Relaxed structures from a DFT study of a free-standing (001) film of 6 cation layers cut from anatase (I41/amd) TiO2; 2×2 cell, with 3 NH3 taken up on each face per 57 Å² cell

They can include metastable forms, forms that only their symmetry keeps from distorting, and reference structures, such as a clean host or a free molecule. Many lattices were held, and may come from another functional. Learned potentials proposed many of the starting structures, and made any amorphous part.

A film (18 H, 6 N, 48 O and 24 Ti atoms), relaxed in r2SCAN+rVV10:
96
Lattice="7.5494 0 0 0 7.5494 0 0 0 31.6" pbc="T T F"
H 7.427 4.35 7.01
H 7.052 7.335 6.997
H 3.762 4.512 7.078
H 3.709 2.86 7.282
H 7.396 2.742 7.421
H 6.016 3.675 7.604
H 5.874 0.707 7.707
N 3.978 3.742 7.7
N 7.053 3.667 7.657
N 6.497 7.464 7.836
H 5.941 6.627 7.998
O 3.504 1.692 9.327
H 2.533 1.796 9.294
O 3.925 5.792 9.35
O 0.262 1.807 9.423
O 7.547 5.673 9.505
Ti 3.84 4.003 9.662
Ti 0.036 3.955 9.811
Ti 7.52 0.148 9.871
Ti 3.752 7.472 10.102
O 5.658 3.673 10.19
O 1.956 3.838 10.15
O 5.62 0.193 10.323
O 1.877 7.412 10.313
O 0.022 3.765 11.76
O 3.796 3.847 11.774
O 7.53 0.077 11.861
O 3.76 7.468 11.949
Ti 1.938 3.755 12.152
Ti 5.661 3.759 12.163
Ti 5.693 0.011 12.299
Ti 1.817 7.514 12.286
O 1.933 1.884 12.602
O 1.839 5.642 12.638
O 5.715 5.661 12.613
O 5.623 1.906 12.65
O 5.688 0.006 14.233
O 1.917 3.762 14.176
O 5.654 3.78 14.199
O 1.854 7.541 14.229
Ti 1.896 1.901 14.597
Ti 5.665 1.918 14.626
Ti 1.894 5.625 14.611
Ti 5.667 5.641 14.599
O 0.005 1.917 15.009
O 3.778 1.885 15.014
O 0.005 5.621 15.008
O 3.778 5.664 15.007
O 1.892 1.921 16.578
O 5.665 1.886 16.607
O 1.894 5.621 16.597
O 5.664 5.668 16.581
Ti 0.012 1.907 16.995
Ti 3.773 1.919 16.996
Ti 0.001 5.625 16.979
Ti 3.785 5.647 16.999
O 3.738 0.004 17.377
O 3.805 3.784 17.42
O 7.543 3.765 17.408
O 0.029 7.54 17.364
O 0.063 1.884 18.984
O 3.714 1.904 18.966
O 7.5 5.641 18.955
O 3.829 5.661 18.995
Ti 3.704 0.029 19.318
Ti 0.03 7.538 19.3
Ti 3.827 3.791 19.449
Ti 7.549 3.786 19.44
O 5.647 0.087 19.653
O 1.867 7.459 19.741
O 5.684 3.69 19.828
O 1.91 3.788 19.843
O 3.764 0.13 21.29
O 7.506 7.357 21.278
O 7.545 3.871 21.414
Ti 5.639 0.077 21.501
O 3.844 3.712 21.45
Ti 1.856 7.397 21.73
Ti 1.924 3.592 21.791
Ti 5.728 3.544 21.942
O 1.887 1.874 22.092
O 2.146 5.738 22.183
O 5.809 1.755 22.257
H 4.423 5.751 22.31
O 5.393 5.855 22.275
H 0.282 0.924 23.606
N 0.839 0.087 23.767
N 5.867 3.805 23.904
N 1.397 3.875 23.948
H 0.217 6.845 23.9
H 0.36 3.868 24.002
H 1.74 4.799 24.185
H 5.601 4.688 24.322
H 5.651 3.036 24.527
H 1.398 0.217 24.603
H 1.771 3.19 24.593

A film (18 H, 6 N, 48 O and 24 Ti atoms), relaxed in r2SCAN+rVV10:
96
Lattice="7.5494 0 0 0 7.5494 0 0 0 31.6" pbc="T T F"
H 7.432 4.343 6.993
H 7.07 7.332 6.987
H 3.77 4.516 7.065
H 3.717 2.864 7.269
H 7.396 2.738 7.416
H 6.019 3.676 7.592
N 7.056 3.666 7.645
H 5.887 0.704 7.687
N 3.987 3.746 7.686
N 6.511 7.463 7.822
H 5.956 6.625 7.985
O 3.51 1.694 9.312
H 2.539 1.799 9.28
O 3.931 5.795 9.336
O 0.269 1.811 9.411
O 0.004 5.676 9.494
Ti 3.846 4.007 9.649
Ti 0.042 3.958 9.798
Ti 7.526 0.151 9.859
O 1.962 3.841 10.135
Ti 3.758 7.475 10.088
O 5.664 3.677 10.176
O 5.626 0.196 10.308
O 1.883 7.417 10.299
O 0.028 3.768 11.746
O 7.536 0.084 11.849
O 3.802 3.853 11.76
O 3.767 7.471 11.936
Ti 1.944 3.76 12.135
Ti 5.667 3.765 12.148
Ti 5.698 0.016 12.284
Ti 1.823 7.521 12.272
O 1.941 1.889 12.587
O 5.626 1.911 12.633
O 1.843 5.647 12.62
O 5.723 5.667 12.597
O 5.695 0.011 14.218
O 1.925 3.767 14.16
O 5.658 3.786 14.183
O 1.858 7.547 14.214
Ti 1.903 1.908 14.581
Ti 5.67 1.924 14.608
Ti 1.899 5.63 14.59
Ti 5.673 5.647 14.582
O 0.01 1.926 14.99
O 3.784 1.887 14.997
O 0.011 5.626 14.99
O 3.784 5.669 14.987
O 1.898 1.924 16.562
O 5.671 1.89 16.588
O 1.9 5.624 16.576
O 5.67 5.669 16.564
Ti 0.017 1.917 16.976
Ti 3.779 1.915 16.981
Ti 0.008 5.631 16.962
Ti 3.79 5.645 16.978
O 0.033 7.548 17.343
O 3.744 0.002 17.361
O 0 3.774 17.391
O 3.81 3.782 17.404
O 7.513 5.652 18.939
O 0.058 1.899 18.962
O 3.727 1.904 18.953
O 3.827 5.661 18.973
Ti 0.028 7.533 19.278
Ti 3.704 7.547 19.305
Ti 0.008 3.776 19.426
Ti 3.835 3.762 19.43
O 5.651 0.098 19.638
O 1.867 0 19.72
O 5.689 3.709 19.813
O 1.917 3.853 19.828
O 3.767 0.046 21.279
O 7.513 7.367 21.256
O 3.849 3.688 21.434
O 0 3.86 21.402
Ti 5.653 0.067 21.486
Ti 1.85 0.114 21.711
Ti 1.944 3.939 21.778
Ti 5.73 3.541 21.926
O 1.88 1.813 22.054
O 5.787 1.741 22.235
O 2.117 5.651 22.17
H 4.467 5.743 22.316
O 5.437 5.83 22.266
H 0.367 6.558 23.665
H 0.172 0.648 23.81
N 0.854 7.445 23.761
N 1.412 3.639 23.939
N 5.871 3.775 23.892
H 0.377 3.684 23.993
H 1.713 2.699 24.166
H 5.637 4.662 24.322
H 5.632 3.007 24.508
H 1.815 4.3 24.592
H 1.402 7.428 24.613

A film (18 H, 6 N, 48 O and 24 Ti atoms), relaxed in r2SCAN+rVV10:
96
Lattice="7.5494 0 0 0 7.5494 0 0 0 31.5" pbc="T T F"
H 7.346 0.136 6.986
H 0.381 4.538 7.041
H 0.087 2.907 7.104
H 3.935 3.802 7.094
H 6.618 6.299 7.514
H 2.402 3.448 7.642
H 5.863 0.202 7.739
N 0.235 3.745 7.652
N 6.777 7.28 7.721
H 3.635 2.288 7.799
N 3.406 3.306 7.801
O 4.134 0.888 8.433
O 3.667 5.656 9.193
H 6.313 1.803 9.254
O 7.275 1.777 9.393
O 0.191 5.596 9.542
Ti 0.085 3.806 9.616
Ti 3.79 7.419 9.748
Ti 3.782 4.026 9.788
Ti 0.029 7.389 9.858
O 5.618 3.711 10.042
O 1.879 0.14 10.133
O 1.93 3.512 10.14
O 5.675 7.317 10.26
O 7.544 3.783 11.708
O 3.78 3.858 11.713
O 3.77 0.082 11.767
O 0.019 7.533 11.782
Ti 1.847 3.763 12.121
Ti 5.692 3.753 12.113
Ti 1.913 0.025 12.162
Ti 5.649 7.528 12.159
O 5.671 1.884 12.525
O 1.904 5.667 12.518
O 1.882 1.903 12.558
O 5.656 5.648 12.551
O 1.902 0.005 14.124
O 1.877 3.781 14.109
O 5.676 3.76 14.093
O 5.655 7.543 14.148
Ti 1.89 1.903 14.53
Ti 5.665 1.88 14.522
Ti 5.664 5.648 14.514
Ti 1.895 5.659 14.509
O 0.002 1.89 14.926
O 3.778 1.914 14.92
O 3.777 5.638 14.923
O 0.004 5.65 14.912
O 1.891 1.912 16.501
O 5.664 1.887 16.507
O 1.892 5.641 16.497
O 5.664 5.654 16.499
Ti 0.005 1.908 16.909
Ti 3.777 1.923 16.906
Ti 0.002 5.626 16.889
Ti 3.782 5.645 16.907
O 3.746 0.005 17.284
O 0 3.766 17.315
O 3.794 3.785 17.334
O 0.018 7.541 17.277
O 0.054 1.886 18.896
O 3.727 1.905 18.875
O 7.512 5.64 18.865
O 3.821 5.661 18.906
Ti 3.704 0.029 19.225
Ti 0.03 7.538 19.211
Ti 0 3.787 19.354
Ti 3.825 3.793 19.362
O 5.647 0.079 19.564
O 5.684 3.7 19.74
O 1.867 7.47 19.651
O 1.911 3.781 19.758
O 3.764 0.132 21.198
O 7.507 7.358 21.189
O 7.547 3.871 21.327
Ti 5.638 0.077 21.412
O 3.845 3.713 21.363
Ti 1.856 7.401 21.642
Ti 1.926 3.593 21.705
Ti 5.728 3.545 21.854
O 1.89 1.875 22.011
O 2.147 5.741 22.093
O 5.809 1.757 22.166
H 4.423 5.753 22.223
O 5.393 5.858 22.19
H 0.282 0.925 23.519
N 0.839 0.088 23.68
N 5.867 3.806 23.817
H 0.216 6.846 23.814
H 0.361 3.873 23.915
N 1.397 3.882 23.862
H 1.739 4.807 24.095
H 5.601 4.689 24.235
H 5.651 3.037 24.44
H 1.4 0.219 24.514
H 1.772 3.201 24.51
